Relaxed point defects in LaYO3 (Ibca)

Each is one defect in a periodic cell, named by the atoms that it adds and removes. Nearby atoms may have rearranged, and its site needn't be the most stable one. Unless it was free, the lattice is the bulk crystal's, which may come from another functional.

N in place of one O atom (La16NO47Y16, charge -1), loosely relaxed in r2SCAN:
80
Lattice="-10.9721 0 0 0 -10.9907 0 0 0 11.0229" pbc="T T T"
La -5.489 -10.987 0.001
La -2.734 -7.95 0.002
La 0 -5.502 0.006
O -3.942 -9.603 1.195
O -7.027 -6.875 1.187
O -1.547 -4.108 1.19
O -9.456 -1.403 1.184
O -9.913 -9.419 1.415
O -1.083 -7.045 1.467
O -6.555 -3.931 1.466
O -4.417 -1.567 1.469
O -6.911 -9.842 1.636
O -4.054 -6.634 1.649
O -9.533 -4.355 1.642
O -1.445 -1.139 1.653
Y -5.496 -8.239 2.438
Y 0.001 -2.75 2.431
Y -2.385 -5.507 2.748
Y -8.575 -10.972 2.776
Y -3.097 -10.99 2.75
Y -7.877 -5.493 2.75
Y -10.921 -8.284 3.082
Y -5.479 -2.757 3.063
O -1.476 -9.852 3.837
O -9.534 -6.579 3.848
O -6.904 -1.163 3.84
O -4.048 -4.367 3.853
O -4.423 -9.427 4.024
O -6.543 -7.036 4.009
O -1.085 -3.944 4.019
O -9.896 -1.622 4.024
N -9.429 -9.605 4.322
O -1.538 -6.883 4.309
O -7.024 -4.106 4.303
O -3.945 -1.388 4.305
La -10.948 -10.974 5.469
La -5.509 -10.977 5.495
La -2.734 -8.533 5.505
La -8.241 -7.979 5.49
La -10.971 -5.494 5.504
La -5.497 -5.503 5.513
La -2.738 -3.04 5.512
La -8.231 -2.453 5.509
O -3.941 -6.882 6.715
O -9.425 -4.109 6.712
O -1.558 -1.409 6.736
O -6.986 -9.59 6.752
O -1.092 -9.431 6.999
O -9.909 -7.032 7.002
O -4.413 -3.94 6.991
O -6.553 -1.553 6.989
O -4.045 -9.858 7.158
O -6.893 -6.609 7.209
O -1.44 -4.363 7.17
O -9.528 -1.157 7.187
Y -0.001 -2.745 7.948
Y -5.484 -8.243 7.956
Y -7.882 -10.986 8.26
Y -8.576 -5.499 8.263
Y -3.085 -5.501 8.269
Y -2.393 -0.001 8.258
Y -0.002 -8.242 8.563
Y -5.483 -2.744 8.573
O -9.536 -9.848 9.352
O -1.432 -6.635 9.365
O -6.917 -4.345 9.369
O -4.053 -1.142 9.366
O -4.403 -7.054 9.548
O -9.905 -3.939 9.542
O -1.076 -1.572 9.543
O -6.546 -9.431 9.552
O -1.54 -9.604 9.819
O -9.431 -6.88 9.822
O -3.943 -4.105 9.816
O -7.026 -1.384 9.817
La -8.222 -8.53 11.01
La -5.481 -5.497 11.013
La -8.24 -3.035 11.014
La -2.74 -2.456 11.018
La 0 -0.013 11.011

N in place of one O atom (La16NO47Y16, charge +1), loosely relaxed in r2SCAN:
80
Lattice="-10.9721 0 0 0 -10.9907 0 0 0 11.0229" pbc="T T T"
La -0.139 -10.845 0.024
La -5.455 -5.509 0.002
La -2.728 -2.472 0.003
N -0.147 -8.504 0.955
O -3.965 -9.608 1.205
O -7.027 -6.892 1.185
O -1.517 -4.183 1.183
O -9.444 -1.237 1.189
O -0.835 -7.217 1.419
O -6.557 -3.935 1.472
O -4.414 -1.557 1.47
O -7.028 -9.843 1.635
O -9.519 -4.316 1.642
O -3.987 -6.657 1.666
O -1.444 -1.154 1.669
Y -5.484 -8.248 2.427
Y -10.966 -2.744 2.44
Y -7.878 -5.489 2.753
Y -2.438 -5.434 2.787
Y -8.436 -0.166 2.832
Y -3.098 -0.007 2.765
Y -5.453 -2.776 3.055
Y -0.055 -8.251 3.236
O -4.026 -4.36 3.846
O -1.457 -9.891 3.938
O -9.534 -6.614 3.892
O -6.863 -1.198 3.881
O -4.437 -9.446 4.03
O -6.559 -7.062 4.015
O -1.081 -3.921 4.029
O -9.828 -1.621 4.043
O -9.426 -9.629 4.102
O -1.565 -6.871 4.271
O -7.002 -4.127 4.306
O -3.934 -1.4 4.315
La -2.766 -8.541 5.53
La -8.217 -7.971 5.483
La -5.469 -5.516 5.507
La -0.002 -5.476 5.539
La -2.731 -3.031 5.538
La -10.94 -0.039 5.513
La -5.464 -0.017 5.547
La -8.196 -2.511 5.562
O -7.047 -9.621 6.708
O -3.94 -6.888 6.734
O -9.442 -4.106 6.732
O -1.496 -1.404 6.706
O -1.033 -9.431 6.93
O -9.892 -7.077 6.954
O -4.407 -3.949 6.993
O -6.552 -1.565 7.012
O -6.906 -6.649 7.131
O -4.065 -9.855 7.162
O -1.427 -4.341 7.201
O -9.519 -1.143 7.178
Y -5.477 -8.238 7.976
Y -10.96 -2.727 7.987
Y -8.52 -5.486 8.237
Y -2.428 -0.037 8.229
Y -7.897 -10.989 8.281
Y -3.072 -5.509 8.289
Y 0 -8.254 8.564
Y -5.474 -2.762 8.588
O -9.554 -9.853 9.406
O -1.394 -6.638 9.38
O -6.909 -4.35 9.377
O -4.045 -1.162 9.369
O -6.603 -9.387 9.563
O -4.383 -7.078 9.558
O -9.873 -3.922 9.554
O -1.051 -1.506 9.59
O -1.656 -9.639 9.672
O -9.326 -6.856 9.748
O -3.931 -4.115 9.825
O -7.012 -1.374 9.821
La -5.477 -10.98 11.002
La -8.255 -8.494 10.989
La -2.669 -8.024 11.015
La -10.881 -5.504 10.968
La -8.224 -2.993 11.022

N in place of one O atom (La16NO47Y16, charge +3, atomic moments summing to 1.5 μB), loosely relaxed in r2SCAN:
80
Lattice="-10.9721 0 0 0 -10.9907 0 0 0 11.0229" pbc="T T T"
La -5.485 -5.495 0.015
O -9.416 -1.412 1.124
O -3.96 -9.588 1.217
O -7.035 -6.912 1.212
O -1.53 -4.068 1.218
O -1.131 -7.036 1.45
O -6.586 -3.941 1.489
O -4.396 -1.549 1.468
O -6.941 -9.94 1.579
O -4.077 -6.63 1.675
O -9.562 -4.361 1.654
O -1.4 -1.096 1.657
N -9.582 -9.34 2.088
Y -5.492 -8.261 2.454
Y -0.007 -2.755 2.456
Y -8.252 -0.435 2.639
Y -2.481 -5.398 2.732
Y -3.089 -10.979 2.756
Y -7.917 -5.496 2.756
Y -5.415 -2.806 3.044
Y -0.328 -7.938 3.173
O -9.378 -9.48 3.362
O -1.394 -9.769 3.882
O -9.639 -6.654 3.926
O -4.045 -4.345 3.876
O -6.783 -1.264 3.911
O -6.627 -7.087 4.038
O -9.757 -1.472 4.012
O -4.416 -9.438 4.057
O -1.064 -3.866 4.063
O -1.695 -6.763 4.342
O -7.035 -4.151 4.309
O -3.886 -1.38 4.309
La -8.226 -7.913 5.543
La -5.477 -5.513 5.49
La -2.761 -3.03 5.549
La -0.046 -0.058 5.522
La -2.789 -8.538 5.571
La -0.05 -5.439 5.591
La -8.188 -2.515 5.57
La -5.426 -0.038 5.562
O -7.127 -9.663 6.618
O -3.97 -6.893 6.737
O -9.453 -4.103 6.741
O -1.496 -1.348 6.687
O -1.031 -9.457 6.974
O -9.91 -7.061 6.992
O -4.431 -3.96 6.991
O -6.571 -1.564 7.021
O -6.978 -6.682 7.094
O -9.557 -1.112 7.143
O -4.048 -9.843 7.201
O -1.448 -4.311 7.22
Y -5.486 -8.226 7.929
Y -10.958 -2.747 7.972
Y -2.382 -10.977 8.275
Y -8.589 -5.512 8.27
Y -3.106 -5.49 8.277
Y -7.896 -0.031 8.266
Y -0.003 -8.246 8.594
Y -5.479 -2.774 8.581
O -6.922 -4.399 9.341
O -4.012 -1.163 9.332
O -1.448 -6.658 9.358
O -9.534 -9.852 9.481
O -6.558 -9.432 9.481
O -4.462 -7.062 9.533
O -9.903 -3.96 9.525
O -1.035 -1.522 9.56
O -1.532 -9.61 9.842
O -9.431 -6.903 9.839
O -3.945 -4.115 9.84
O -7.009 -1.398 9.833
La -8.095 -8.503 10.912
La -5.413 -0.003 10.942
La -2.804 -7.95 10.982
La -0.028 -5.471 10.988
La -8.215 -3.096 10.961
La -2.75 -2.465 11.019
La -0.041 -0.057 10.975

N in place of one O atom (La16NO47Y16, atomic moments summing to 0.7 μB), loosely relaxed in r2SCAN:
80
Lattice="-10.9721 0 0 0 -10.9907 0 0 0 11.0229" pbc="T T T"
La -2.747 -7.946 -0.001
La -10.956 -5.493 0.017
La -8.23 -3.027 0.001
La -0.056 -10.986 0.058
O -3.939 -9.603 1.201
O -7.045 -6.903 1.188
O -1.537 -4.11 1.205
O -9.444 -1.386 1.211
O -9.893 -9.431 1.489
O -1.074 -7.057 1.48
O -6.56 -3.947 1.474
O -4.41 -1.564 1.473
O -6.92 -9.858 1.647
O -4.06 -6.639 1.658
O -9.53 -4.353 1.667
O -1.447 -1.156 1.685
Y -5.492 -8.253 2.443
Y -10.965 -2.752 2.453
Y -8.572 -10.99 2.755
Y -3.089 -10.989 2.755
Y -7.881 -5.504 2.753
Y -2.398 -5.498 2.753
Y -10.964 -8.238 3.065
Y -5.483 -2.756 3.056
O -6.917 -1.149 3.844
O -1.426 -9.852 3.855
O -9.532 -6.634 3.859
O -4.048 -4.358 3.853
O -4.405 -9.433 4.022
O -6.561 -7.061 4.029
O -1.081 -3.933 4.03
O -9.897 -1.558 4.041
O -9.426 -9.603 4.313
O -1.535 -6.878 4.307
O -7.027 -4.114 4.304
O -3.933 -1.396 4.296
La -10.957 -10.985 5.529
La -2.742 -8.53 5.505
La -8.228 -7.959 5.524
La -10.967 -5.476 5.505
La -5.479 -5.501 5.506
La -2.737 -3.036 5.518
La -8.224 -2.465 5.504
La -5.468 -0.007 5.49
O -6.986 -9.605 6.689
O -3.942 -6.887 6.715
O -9.425 -4.097 6.721
O -1.53 -1.383 6.722
O -1.078 -9.42 6.984
O -9.904 -7.023 6.982
O -4.402 -3.949 6.989
O -6.529 -1.587 6.964
O -4.042 -9.858 7.16
O -6.919 -6.637 7.169
O -1.43 -4.349 7.176
O -9.513 -1.131 7.187
Y -5.473 -8.247 7.95
Y -10.962 -2.739 7.965
Y -7.796 -0.032 8.24
Y -2.396 -10.986 8.272
Y -8.574 -5.492 8.271
Y -3.094 -5.491 8.265
Y -0.049 -8.18 8.554
Y -5.473 -2.761 8.58
N -9.53 -9.86 9.342
O -1.446 -6.593 9.389
O -6.92 -4.364 9.369
O -4.037 -1.148 9.363
O -6.551 -9.444 9.532
O -4.412 -7.057 9.542
O -9.894 -3.934 9.55
O -1.065 -1.552 9.555
O -1.553 -9.59 9.811
O -9.434 -6.883 9.816
O -3.949 -4.11 9.823
O -6.981 -1.42 9.817
La -8.23 -8.539 11.014
La -5.493 -5.505 11.015
La -2.739 -2.465 11.021
La -5.475 -0.002 11.02

N in place of one O atom (La16NO47Y16, charge +2, atomic moments summing to 0.7 μB), loosely relaxed in r2SCAN:
80
Lattice="-10.9721 0 0 0 -10.9907 0 0 0 11.0229" pbc="T T T"
La -5.477 -5.469 0
La -8.221 -3.01 0.004
La -2.759 -2.465 0.007
La -5.502 -0.012 0.007
N -10.603 -8.699 1.055
O -3.976 -9.597 1.191
O -0.5 -7.65 1.168
O -7.004 -6.88 1.187
O -1.565 -4.205 1.208
O -9.411 -1.273 1.211
O -6.569 -3.925 1.478
O -4.414 -1.56 1.48
O -7.04 -9.824 1.644
O -3.944 -6.655 1.642
O -9.558 -4.331 1.635
O -1.424 -1.152 1.639
Y -5.494 -8.242 2.441
Y -0.005 -2.74 2.468
Y -7.889 -5.489 2.75
Y -2.522 -5.353 2.843
Y -3.094 -0.002 2.751
Y -8.457 -0.133 2.853
Y -5.488 -2.746 3.067
Y -0.001 -8.247 3.307
O -1.439 -9.872 3.908
O -9.541 -6.611 3.905
O -4.09 -4.32 3.888
O -6.887 -1.172 3.888
O -4.419 -9.435 4.023
O -6.559 -7.042 4.022
O -1.125 -3.886 4.052
O -9.853 -1.603 4.052
O -9.423 -9.622 4.193
O -1.566 -6.854 4.181
O -7.037 -4.115 4.299
O -3.937 -1.378 4.302
La -2.767 -8.519 5.512
La -8.213 -7.956 5.513
La -5.514 -5.481 5.54
La -0.026 -5.462 5.534
La -10.96 -0.031 5.539
La -5.459 -0.008 5.537
La -2.767 -2.994 5.565
La -8.207 -2.5 5.565
O -7.023 -9.605 6.705
O -3.95 -6.872 6.71
O -9.455 -4.114 6.731
O -1.527 -1.379 6.737
O -1.066 -9.42 6.962
O -9.914 -7.055 6.965
O -4.419 -3.936 7.007
O -6.548 -1.558 7.001
O -4.048 -9.837 7.16
O -6.931 -6.642 7.161
O -1.444 -4.343 7.191
O -9.534 -1.15 7.178
Y -5.488 -8.24 7.947
Y -0.001 -2.741 7.954
Y -2.425 -10.985 8.259
Y -8.552 -5.49 8.255
Y -3.097 -5.485 8.265
Y -7.882 -0.005 8.257
Y -0.003 -8.244 8.57
Y -5.487 -2.746 8.59
O -9.527 -9.857 9.355
O -1.444 -6.634 9.394
O -6.927 -4.349 9.384
O -4.052 -1.138 9.383
O -6.559 -9.414 9.543
O -4.422 -7.067 9.543
O -9.908 -3.926 9.556
O -1.07 -1.554 9.558
O -1.576 -9.621 9.784
O -9.409 -6.85 9.788
O -3.943 -4.103 9.822
O -7.027 -1.38 9.819
La -8.189 -8.482 10.937
La -2.806 -7.998 10.934
La -10.953 -5.431 10.939
La -0.027 -0.037 10.941
